Relaxed structures from a DFT study of interstitial P in SiC (P63mc); 4H polytype

They can include metastable forms, forms that only their symmetry keeps from distorting, and reference structures, such as a clean host or a free molecule. Many lattices were held, and may come from another functional.

A supercell with the defect (36 C, 1 P and 36 Si atoms, charge +1), relaxed in r2SCAN:
73
Lattice="9.228 0 0 4.614 7.9917 0 0 0 10.0714" pbc="T T T"
Si 7.774 2.639 0.023
Si 4.613 2.662 0.004
Si 6.156 5.308 0.01
Si 13.793 7.91 0.044
Si 7.729 7.951 0.047
P 10.252 2.001 0.547
C 4.596 2.647 1.893
C 7.691 2.654 1.925
C 3.064 5.289 1.881
C 6.153 5.309 1.894
C 9.237 5.287 1.871
C 4.601 7.925 1.947
C 7.702 7.96 1.925
C 10.77 7.976 1.877
C 1.574 2.545 2.126
Si 6.147 1.765 2.502
Si 4.617 4.422 2.518
Si 7.683 4.423 2.522
Si 10.77 4.398 2.518
Si 9.244 7.08 2.515
Si 12.286 7.068 2.532
Si 3.133 1.718 2.613
Si 9.168 1.71 2.634
Si 6.153 7.067 2.55
C 6.145 1.764 4.385
C 4.617 4.435 4.412
C 7.69 4.438 4.411
C 10.765 4.428 4.424
C 6.155 7.098 4.441
C 9.23 7.114 4.392
C 12.296 7.105 4.414
C 3.09 1.765 4.497
C 9.211 1.759 4.511
Si 6.147 0.002 5.028
Si 4.641 2.659 5.031
Si 7.656 2.657 5.023
Si 6.155 5.322 5.049
Si 12.309 5.34 5.007
Si 9.223 5.354 4.989
Si 10.763 2.664 5.064
Si 4.612 7.971 5.07
Si 7.694 7.977 5.062
C 9.221 5.413 6.84
C 3.074 0.016 6.944
C 6.151 0.019 6.914
C 4.661 2.658 6.9
C 7.641 2.651 6.882
C 6.157 5.33 6.944
C 12.319 5.384 6.873
C 0.007 0.008 6.953
C 10.762 2.725 7.106
Si 9.047 3.686 7.406
Si 3.24 3.654 7.454
Si 10.767 6.243 7.525
Si 1.542 0.843 7.604
Si 4.617 0.894 7.565
Si 7.688 0.891 7.559
Si 6.161 3.557 7.592
Si 4.625 6.228 7.574
Si 7.685 6.24 7.569
Si 10.735 3.212 9.089
C 9.004 3.809 9.202
C 3.216 3.686 9.31
C 7.697 0.871 9.437
C 10.764 6.234 9.428
C 1.553 0.664 9.506
C 4.603 0.895 9.455
C 6.169 3.523 9.48
C 4.61 6.189 9.458
C 7.673 6.243 9.46
Si 6.156 0.017 10.064
Si 9.192 5.408 10.052
Si 12.314 5.368 10.069

A supercell with the defect (128 C, 1 P and 128 Si atoms, charge +1), relaxed in r2SCAN:
257
Lattice="12.304 0 0 6.152 10.6556 0 0 0 20.1428" pbc="T T T"
Si 6.156 0.01 0.006
Si 9.223 0.005 0.001
Si 10.851 2.638 0.014
Si 7.703 2.666 0.004
Si 6.15 5.323 0
Si 9.233 5.315 -0.001
Si 7.689 7.965 0.007
Si 10.762 8.005 0.01
Si 16.905 7.98 0.007
Si 6.088 10.538 0.038
Si 9.283 10.566 0.042
P 13.341 1.965 0.504
C 4.605 2.648 1.884
C 7.689 2.654 1.89
C 10.765 2.654 1.915
C 3.07 5.301 1.866
C 6.148 5.312 1.886
C 9.232 5.314 1.887
C 12.306 5.297 1.858
C 4.6 7.963 1.893
C 7.692 7.966 1.893
C 10.774 7.971 1.895
C 13.84 7.979 1.883
C 6.134 10.582 1.939
C 9.246 10.611 1.921
C 12.304 10.644 1.893
C 15.381 10.644 1.892
C 1.577 2.541 2.084
Si 6.159 1.767 2.52
Si 9.222 1.769 2.527
Si 4.613 4.423 2.52
Si 7.692 4.429 2.521
Si 10.763 4.423 2.525
Si 13.846 4.405 2.503
Si 6.148 7.085 2.524
Si 9.233 7.084 2.524
Si 12.312 7.082 2.52
Si 15.371 7.082 2.521
Si 10.785 9.736 2.545
Si 16.897 9.725 2.549
Si 13.844 9.758 2.523
Si 3.139 1.712 2.596
Si 12.243 1.708 2.617
Si 7.692 9.726 2.55
C 6.154 1.765 4.414
C 9.225 1.762 4.421
C 4.613 4.423 4.412
C 7.692 4.43 4.413
C 10.769 4.425 4.418
C 13.842 4.409 4.4
C 6.152 7.09 4.416
C 9.231 7.09 4.417
C 12.309 7.081 4.411
C 15.377 7.081 4.412
C 10.776 9.746 4.43
C 16.908 9.744 4.434
C 7.694 9.751 4.437
C 13.843 9.753 4.415
C 3.101 1.743 4.464
C 12.281 1.741 4.479
Si 1.538 2.634 5.05
Si 7.69 2.654 5.041
Si 3.073 5.305 5.036
Si 6.152 5.314 5.039
Si 9.229 5.315 5.041
Si 12.306 5.306 5.038
Si 4.609 7.969 5.045
Si 7.691 7.973 5.048
Si 10.77 7.97 5.043
Si 13.842 7.975 5.037
Si 12.308 10.643 5.044
Si 15.375 10.642 5.048
Si 4.625 2.65 5.059
Si 10.754 2.65 5.063
Si 6.144 10.623 5.07
Si 9.237 10.627 5.067
C 1.538 2.651 6.934
C 4.618 2.657 6.939
C 7.689 2.657 6.929
C 10.76 2.657 6.942
C 3.073 5.314 6.923
C 6.151 5.318 6.926
C 9.227 5.318 6.928
C 12.306 5.315 6.924
C 4.612 7.978 6.93
C 7.689 7.979 6.932
C 10.767 7.979 6.928
C 13.841 7.982 6.923
C 6.15 10.637 6.947
C 9.229 10.639 6.944
C 12.305 10.649 6.929
C 15.378 10.648 6.931
Si 1.536 0.875 7.566
Si 4.614 0.879 7.563
Si 7.688 0.881 7.559
Si 10.763 0.878 7.564
Si 3.075 3.542 7.56
Si 6.152 3.545 7.562
Si 9.224 3.545 7.563
Si 12.302 3.542 7.56
Si 4.611 6.203 7.556
Si 7.688 6.205 7.558
Si 10.766 6.204 7.556
Si 13.841 6.206 7.552
Si 6.15 8.864 7.566
Si 9.227 8.865 7.564
Si 12.303 8.871 7.553
Si 15.378 8.87 7.554
C 4.61 6.212 9.45
C 7.687 6.213 9.45
C 10.764 6.212 9.449
C 13.84 6.213 9.445
C 12.3 8.877 9.445
C 15.379 8.877 9.445
C 1.535 0.885 9.457
C 4.611 0.885 9.455
C 7.687 0.886 9.45
C 10.764 0.885 9.455
C 3.073 3.549 9.453
C 6.148 3.55 9.454
C 9.225 3.55 9.455
C 12.302 3.549 9.453
C 6.15 8.875 9.457
C 9.224 8.876 9.455
Si 3.074 0 10.076
Si 12.302 -0.001 10.076
Si 4.611 2.662 10.073
Si 7.687 2.664 10.069
Si 10.765 2.662 10.072
Si 13.84 2.663 10.072
Si 6.15 5.328 10.07
Si 9.225 5.328 10.069
Si 12.304 5.328 10.068
Si 15.377 5.327 10.069
Si 4.613 7.991 10.069
Si 7.688 7.989 10.074
Si 10.763 7.992 10.067
Si 13.841 7.993 10.06
Si 12.302 10.654 10.068
Si 15.378 10.653 10.068
C 13.842 8.004 11.943
C 3.072 0.011 11.968
C 6.15 0.006 11.954
C 9.228 0.005 11.954
C 12.305 0.01 11.968
C 4.61 2.669 11.966
C 7.688 2.672 11.953
C 10.768 2.669 11.964
C 13.841 2.672 11.964
C 6.152 5.336 11.957
C 9.225 5.337 11.956
C 12.304 5.338 11.958
C 15.378 5.337 11.959
C 7.689 7.999 11.962
C 10.761 8.003 11.952
C 16.92 8.001 11.956
Si 3.07 1.787 12.594
Si 6.156 1.782 12.578
Si 9.223 1.781 12.574
Si 12.31 1.787 12.593
Si 7.69 4.448 12.584
Si 13.842 4.448 12.581
Si 4.617 4.451 12.579
Si 10.762 4.451 12.576
Si 6.152 7.113 12.587
Si 9.228 7.113 12.586
Si 12.304 7.126 12.565
Si 15.379 7.122 12.571
Si 7.69 9.774 12.592
Si 10.765 9.78 12.584
Si 13.842 9.779 12.578
Si 16.919 9.779 12.586
C 12.304 7.148 14.447
C 3.068 1.799 14.513
C 6.16 1.787 14.467
C 9.22 1.785 14.461
C 12.314 1.797 14.509
C 4.618 4.458 14.472
C 7.692 4.454 14.48
C 10.766 4.458 14.467
C 13.843 4.463 14.492
C 6.154 7.119 14.483
C 9.23 7.119 14.482
C 15.381 7.139 14.458
C 7.692 9.781 14.489
C 10.763 9.793 14.48
C 13.842 9.79 14.472
C 16.923 9.79 14.482
Si 12.296 5.384 15.045
Si 0.005 0.009 15.112
Si 3.073 0.01 15.11
Si 6.153 0.017 15.099
Si 9.226 0.015 15.096
Si 4.635 2.677 15.075
Si 7.692 2.677 15.097
Si 10.743 2.674 15.066
Si 13.84 2.697 15.115
Si 6.156 5.343 15.101
Si 9.228 5.342 15.101
Si 15.39 5.373 15.062
Si 7.691 8.002 15.108
Si 10.764 8.016 15.092
Si 13.841 8.02 15.086
Si 16.92 8.013 15.095
C 10.719 2.657 16.935
C 12.293 5.426 16.902
C 15.394 5.4 16.932
C 0.006 0.011 17.005
C 3.075 0.013 17.003
C 6.152 0.019 16.989
C 9.226 0.016 16.983
C 4.658 2.662 16.952
C 7.693 2.674 16.988
C 6.154 5.34 16.992
C 9.231 5.339 16.993
C 7.691 8.001 17
C 10.763 8.026 16.979
C 13.842 8.026 16.976
C 16.919 8.019 16.981
C 13.837 2.728 17.185
Si 3.24 3.666 17.515
Si 12.116 3.699 17.475
Si 4.616 0.893 17.627
Si 7.691 0.9 17.625
Si 10.76 0.89 17.62
Si 6.175 3.563 17.626
Si 9.214 3.56 17.637
Si 7.692 6.221 17.63
Si 4.63 6.256 17.615
Si 10.748 6.264 17.614
Si 13.84 6.26 17.586
Si 6.148 8.876 17.634
Si 9.229 8.882 17.633
Si 12.301 8.901 17.62
Si 15.38 8.9 17.619
Si 1.541 0.829 17.675
Si 13.809 3.247 19.159
C 12.076 3.834 19.276
C 3.221 3.716 19.375
C 4.597 0.889 19.521
C 7.687 0.892 19.518
C 10.769 0.863 19.502
C 6.15 3.542 19.52
C 9.247 3.531 19.528
C 4.627 6.242 19.508
C 7.69 6.196 19.52
C 13.838 6.247 19.491
C 10.728 6.283 19.511
C 6.128 8.811 19.52
C 9.238 8.842 19.523
C 12.297 8.895 19.516
C 15.379 8.887 19.515
C 1.556 0.599 19.576
Si 4.605 2.663 20.14
Si 12.251 5.441 20.115
Si 15.407 5.405 20.13
Si 13.841 8.019 20.138

A supercell with the defect (36 C, 1 P and 36 Si atoms, charge +1), relaxed in HSE06 with r2SCAN's correction to the forces for the k-mesh:
73
Lattice="9.2062 0 0 4.6031 7.9728 0 0 0 10.0483" pbc="T T T"
Si 7.754 2.63 0.018
Si 6.137 5.293 0.004
Si 7.704 7.934 0.041
Si 13.754 7.886 0.035
P 10.221 2.002 0.539
C 4.582 2.641 1.882
C 7.672 2.648 1.916
C 3.054 5.276 1.871
C 6.136 5.298 1.884
C 9.213 5.275 1.861
C 4.589 7.912 1.935
C 7.681 7.942 1.916
C 10.742 7.956 1.865
C 1.565 2.537 2.116
Si 6.133 1.763 2.489
Si 4.607 4.415 2.507
Si 7.665 4.416 2.511
Si 10.744 4.388 2.508
Si 6.139 7.054 2.538
Si 9.222 7.065 2.503
Si 12.258 7.055 2.519
Si 3.125 1.716 2.603
Si 9.146 1.709 2.633
C 6.135 1.765 4.366
C 4.61 4.432 4.396
C 7.676 4.434 4.396
C 10.743 4.424 4.409
C 6.144 7.088 4.425
C 9.212 7.105 4.375
C 12.272 7.096 4.397
C 3.086 1.769 4.483
C 9.194 1.762 4.502
Si 6.134 0.006 5.011
Si 4.632 2.657 5.012
Si 7.636 2.654 5.005
Si 6.141 5.313 5.032
Si 9.202 5.347 4.969
Si 12.281 5.332 4.988
Si 7.676 7.962 5.045
Si 10.739 2.663 5.052
Si 4.602 7.955 5.055
C 9.198 5.403 6.817
C 12.289 5.374 6.849
C 0.007 0.009 6.933
C 3.065 0.018 6.924
C 6.135 0.018 6.893
C 7.619 2.644 6.859
C 4.652 2.651 6.877
C 6.142 5.317 6.923
C 10.735 2.723 7.084
Si 3.232 3.645 7.427
Si 9.019 3.677 7.377
Si 4.602 0.89 7.542
Si 7.665 0.886 7.536
Si 7.663 6.224 7.547
Si 10.738 6.225 7.503
Si 1.534 0.843 7.584
Si 6.143 3.547 7.571
Si 4.611 6.212 7.551
Si 10.704 3.214 9.061
C 8.971 3.797 9.17
C 3.204 3.674 9.279
C 4.584 0.888 9.427
C 7.672 0.864 9.41
C 4.592 6.167 9.43
C 7.645 6.226 9.432
C 10.731 6.213 9.4
C 1.539 0.665 9.483
C 6.149 3.508 9.454
Si 6.136 0.015 10.034
Si 4.597 2.654 10.046
Si 9.164 5.395 10.024
Si 12.281 5.354 10.041

A supercell with the defect (36 C, 1 P and 36 Si atoms, charge +1), relaxed in PBEsol with r2SCAN's correction to the forces for the k-mesh:
73
Lattice="9.2371 0 0 4.6185 7.9995 0 0 0 10.0796" pbc="T T T"
Si 7.774 2.638 0.019
Si 4.612 2.661 0
Si 6.158 5.31 0.006
Si 13.8 7.912 0.034
Si 7.729 7.965 0.042
P 10.24 2.016 0.548
C 4.597 2.649 1.889
C 7.698 2.656 1.922
C 3.066 5.294 1.877
C 6.157 5.316 1.89
C 9.244 5.292 1.868
C 4.606 7.94 1.939
C 7.706 7.971 1.921
C 10.779 7.983 1.871
C 1.57 2.55 2.129
Si 6.153 1.768 2.495
Si 4.623 4.429 2.515
Si 7.691 4.43 2.519
Si 10.781 4.405 2.517
Si 6.16 7.078 2.546
Si 9.253 7.089 2.509
Si 12.299 7.078 2.526
Si 3.137 1.722 2.613
Si 9.175 1.714 2.647
C 6.156 1.77 4.378
C 4.627 4.447 4.41
C 7.703 4.449 4.41
C 10.78 4.44 4.422
C 6.165 7.113 4.439
C 9.243 7.131 4.388
C 12.314 7.122 4.409
C 3.097 1.775 4.498
C 9.226 1.769 4.519
Si 6.155 0.006 5.026
Si 4.649 2.666 5.027
Si 7.661 2.663 5.02
Si 6.163 5.331 5.048
Si 9.234 5.366 4.984
Si 12.323 5.351 5.002
Si 10.777 2.674 5.069
Si 4.618 7.981 5.071
Si 7.703 7.989 5.062
C 9.23 5.424 6.838
C 3.076 0.017 6.946
C 6.156 0.017 6.914
C 7.643 2.648 6.88
C 4.67 2.657 6.898
C 6.163 5.334 6.945
C 12.331 5.394 6.87
C 0.008 0.009 6.955
C 10.772 2.734 7.099
Si 3.244 3.657 7.445
Si 9.049 3.687 7.394
Si 10.775 6.243 7.527
Si 1.54 0.849 7.604
Si 4.619 0.891 7.565
Si 7.692 0.888 7.559
Si 6.165 3.558 7.597
Si 4.628 6.232 7.575
Si 7.689 6.243 7.572
Si 10.741 3.224 9.084
C 8.992 3.808 9.198
C 3.219 3.681 9.309
C 7.697 0.865 9.44
C 10.767 6.23 9.43
C 1.541 0.677 9.506
C 4.6 0.889 9.457
C 6.168 3.518 9.486
C 4.608 6.186 9.459
C 7.668 6.248 9.464
Si 6.156 0.013 10.066
Si 9.195 5.413 10.058
Si 12.321 5.369 10.073
